Relaxed structures from a DFT study of Co(CO)4 adsorbed on Al/Co-terminated CoAl(110)

They can include metastable forms and reference structures, such as a clean host or a free molecule. Learned potentials proposed many of the starting structures, and made any amorphous part.

A slab (Al32C4Co33O4), relaxed in rev-vdW-DF2 with the first 32 atoms held:
73
Lattice="9.8332 0 0 -3.2777 9.2708 0 0 0 22.5" pbc="T T F"
Al 0 0 6
Co 2.458 0 6
Al 4.917 0 6
Co 7.375 0 6
Co -0.819 2.318 6
Al 1.639 2.318 6
Co 4.097 2.318 6
Al 6.555 2.318 6
Al -1.639 4.635 6
Co 0.819 4.635 6
Al 3.278 4.635 6
Co 5.736 4.635 6
Co -2.458 6.953 6
Al 0 6.953 6
Co 2.458 6.953 6
Al 4.917 6.953 6
Co 0.819 1.159 8.007
Al 3.278 1.159 8.007
Co 5.736 1.159 8.007
Al 8.194 1.159 8.007
Al 0 3.477 8.007
Co 2.458 3.477 8.007
Al 4.917 3.477 8.007
Co 7.375 3.477 8.007
Co -0.819 5.794 8.007
Al 1.639 5.794 8.007
Co 4.097 5.794 8.007
Al 6.555 5.794 8.007
Al -1.639 8.112 8.007
Co 0.819 8.112 8.007
Al 3.278 8.112 8.007
Co 5.736 8.112 8.007
Co 2.453 -0.001 10.001
Co 7.344 0.022 10.018
Co -0.821 2.32 9.989
Al 1.638 2.314 10.031
Co 4.107 2.311 10.033
Al 6.556 2.327 10.036
Al -1.636 4.644 10.001
Co 0.842 4.62 10.01
Al 3.281 4.638 10.031
Co 5.735 4.641 10.001
Al -0.007 6.947 10.001
Co 2.456 6.954 9.989
Al 4.917 6.962 10.004
Co 7.371 6.956 9.986
Al 1.63 9.267 10.036
Al 6.547 9.267 10.004
Co 0.771 1.133 11.929
Co 7.413 3.519 11.929
Co -0.819 5.794 11.923
Co 4.105 5.848 11.929
Co 0.792 8.062 11.929
Co 5.721 8.123 11.926
Al 3.227 1.089 12.08
Co 5.707 1.179 12.145
Al 8.199 1.167 12.094
Al -0.008 3.489 12.108
Co 2.443 3.488 12.068
Al 4.966 3.547 12.08
Al 1.624 5.798 12.108
Al 6.571 5.83 12.142
Al -1.667 8.086 12.142
Al 3.272 8.105 12.093
C 6.081 0.912 13.829
Co 3.811 2.52 13.928
C 2.269 3.612 13.934
O 1.612 4.079 14.803
O 6.397 0.686 14.928
C 3.243 1.223 15.005
C 4.847 3.485 15.006
O 2.891 0.424 15.758
O 5.485 4.081 15.758

A slab (Al32C4Co33O4), relaxed in rev-vdW-DF2 with the first 32 atoms held:
73
Lattice="9.8332 0 0 -3.2777 9.2708 0 0 0 22.5" pbc="T T F"
Al 0 0 6
Co 2.458 0 6
Al 4.917 0 6
Co 7.375 0 6
Co -0.819 2.318 6
Al 1.639 2.318 6
Co 4.097 2.318 6
Al 6.555 2.318 6
Al -1.639 4.635 6
Co 0.819 4.635 6
Al 3.278 4.635 6
Co 5.736 4.635 6
Co -2.458 6.953 6
Al 0 6.953 6
Co 2.458 6.953 6
Al 4.917 6.953 6
Co 0.819 1.159 8.007
Al 3.278 1.159 8.007
Co 5.736 1.159 8.007
Al 8.194 1.159 8.007
Al 0 3.477 8.007
Co 2.458 3.477 8.007
Al 4.917 3.477 8.007
Co 7.375 3.477 8.007
Co -0.819 5.794 8.007
Al 1.639 5.794 8.007
Co 4.097 5.794 8.007
Al 6.555 5.794 8.007
Al -1.639 8.112 8.007
Co 0.819 8.112 8.007
Al 3.278 8.112 8.007
Co 5.736 8.112 8.007
Al 0 0 10.021
Co 2.453 -0.001 9.99
Al 4.917 0 10.009
Co 7.38 0 9.99
Co -0.818 2.312 9.99
Al 1.633 2.309 10.009
Co 4.086 2.338 10.023
Al 6.552 2.321 9.999
Al -1.639 4.636 10.009
Co 0.842 4.631 10.023
Co 5.713 4.639 10.023
Co 2.47 6.933 10.023
Co -2.459 6.958 9.99
Al 0.004 6.95 9.999
Al 4.923 6.962 10.009
Al 3.278 4.635 10.051
Co 0.817 1.155 11.941
Co 5.747 1.19 11.922
Co 7.349 3.455 11.922
Co -0.793 5.815 11.923
Co 0.808 8.08 11.923
Co 5.739 8.116 11.941
Al 3.329 1.107 12.074
Al 8.192 1.16 12.13
Co 2.387 3.376 12.068
Al -0.066 3.507 12.075
Al 6.622 5.763 12.074
Co 4.168 5.895 12.068
Al -1.637 8.11 12.13
Al 3.227 8.164 12.075
Al 4.911 3.48 12.238
Al 1.645 5.79 12.24
C 2.125 3.003 13.833
C 4.434 6.268 13.832
Co 3.283 4.631 14.011
O 1.635 2.313 14.663
O 4.922 6.959 14.663
C 4.409 3.836 15.136
C 2.168 5.421 15.151
O 5.07 3.368 15.956
O 1.511 5.886 15.976

A slab (Al32C4Co33O4, net moment 0.4 μB), relaxed in rev-vdW-DF2 with the first 32 atoms held:
73
Lattice="9.8332 0 0 -3.2777 9.2708 0 0 0 22.5" pbc="T T F"
Al 0 0 6
Co 2.458 0 6
Al 4.917 0 6
Co 7.375 0 6
Co -0.819 2.318 6
Al 1.639 2.318 6
Co 4.097 2.318 6
Al 6.555 2.318 6
Al -1.639 4.635 6
Co 0.819 4.635 6
Al 3.278 4.635 6
Co 5.736 4.635 6
Co -2.458 6.953 6
Al 0 6.953 6
Co 2.458 6.953 6
Al 4.917 6.953 6
Co 0.819 1.159 8.007
Al 3.278 1.159 8.007
Co 5.736 1.159 8.007
Al 8.194 1.159 8.007
Al 0 3.477 8.007
Co 2.458 3.477 8.007
Al 4.917 3.477 8.007
Co 7.375 3.477 8.007
Co -0.819 5.794 8.007
Al 1.639 5.794 8.007
Co 4.097 5.794 8.007
Al 6.555 5.794 8.007
Al -1.639 8.112 8.007
Co 0.819 8.112 8.007
Al 3.278 8.112 8.007
Co 5.736 8.112 8.007
Al 0.007 0.002 10.018
Co 2.455 0.016 9.996
Al 4.929 0.005 9.991
Co -0.82 2.318 10.031
Al 1.642 2.317 10.045
Co 4.097 2.318 9.989
Al 6.552 2.319 10.045
Al 3.265 4.63 9.991
Co 5.74 4.62 9.996
Al 8.187 4.633 10.018
Co 0.794 4.652 10.02
Co -2.458 6.953 9.992
Al 0.017 6.955 10.013
Co 2.458 6.953 10.005
Al 4.899 6.951 10.013
Co 4.122 9.254 10.019
Co 5.703 1.113 11.942
Co 2.491 3.523 11.942
Co 4.018 5.75 11.92
Co 0.899 8.157 11.92
Al 6.405 5.804 11.98
Al -1.489 8.103 11.979
Co 0.778 1.118 12.053
Al 3.275 1.194 12.121
Al 8.106 1.175 12.076
Al 4.919 3.442 12.121
Al 0.088 3.461 12.076
Co 7.415 3.518 12.053
Co -0.901 5.739 12.068
Co 5.817 8.168 12.068
Al 1.598 5.814 12.17
Al 3.318 8.092 12.169
C 8.033 5.062 13.519
C -3.117 8.845 13.518
Co -2.458 6.954 13.889
O 0.389 0.619 14.125
O 7.804 4.018 14.125
C 6.079 6.449 15.002
C -1.161 7.461 14.999
O 5.248 6.161 15.743
O -0.329 7.752 15.738
